Relaxed crystal structures

LiTaF6 (R-3), relaxed in r2SCAN0:
{"group": "R-3", "cell": {"a": 5.231, "c": 13.518}, "sites": [["Li", "3a", 0, 0, 0], ["Ta", "3b", 0, 0, 0.5], ["F", "18f", 0.0089, 0.412, 0.2475]]}

LiPF6 (R-3), relaxed in r2SCAN0:
{"group": "R-3", "cell": {"a": 4.818, "c": 12.549}, "sites": [["Li", "3a", 0, 0, 0], ["P", "3b", 0, 0, 0.5], ["F", "18f", 0.0424, 0.4214, 0.2402]]}

CaSiF6 (R-3), relaxed in r2SCAN0:
{"group": "R-3", "cell": {"a": 5.214, "c": 13.68}, "sites": [["Ca", "3a", 0, 0, 0], ["Si", "3b", 0, 0, 0.5], ["F", "18f", 0.0546, 0.4237, 0.2376]]}

SrSiF6 (R-3m), relaxed in r2SCAN0:
{"group": "R-3m", "cell": {"a": 6.926, "c": 6.615}, "sites": [["Sr", "3a", 0, 0, 0], ["Si", "3b", 0, 0, 0.5], ["F", "18h", 0.1127, -0.1127, 0.6504]]}

KPF6 (R-3m), relaxed in r2SCAN0:
{"group": "R-3m", "cell": {"a": 7.159, "c": 6.999}, "sites": [["K", "3a", 0, 0, 0], ["P", "3b", 0, 0, 0.5], ["F", "18h", 0.1051, -0.1051, 0.633]]}

MgSiF6 (R-3), relaxed in r2SCAN0:
{"group": "R-3", "cell": {"a": 4.942, "c": 12.622}, "sites": [["Mg", "3a", 0, 0, 0], ["Si", "3b", 0, 0, 0.5], ["F", "18f", 0.0287, 0.43, 0.2433]]}

BeSiF6 (R-3), relaxed in r2SCAN0:
{"group": "R-3", "cell": {"a": 4.589, "c": 11.817}, "sites": [["Be", "3a", 0, 0, 0], ["Si", "3b", 0, 0, 0.5], ["F", "18f", 0.0066, 0.4086, 0.2485]]}

LiPF6 (P312), relaxed in r2SCAN0:
{"group": "P312", "cell": {"a": 4.625, "c": 4.341}, "sites": [["Li", "1a", 0, 0, 0], ["P", "1d", "1/3", "2/3", 0.5], ["F", "6l", 0.3296, 0.3827, 0.2864]]}

NaPF6 (R-3), relaxed in r2SCAN0:
{"group": "R-3", "cell": {"a": 5.099, "c": 13.53}, "sites": [["Na", "3a", 0, 0, 0], ["P", "3b", 0, 0, 0.5], ["F", "18f", 0.0656, 0.4238, 0.235]]}

YAlF6 (R-3), relaxed in r2SCAN0:
{"group": "R-3", "cell": {"a": 5.404, "c": 13.732}, "sites": [["Y", "3a", 0, 0, 0], ["Al", "3b", 0, 0, 0.5], ["F", "18f", 0.0339, 0.4393, 0.2421]]}
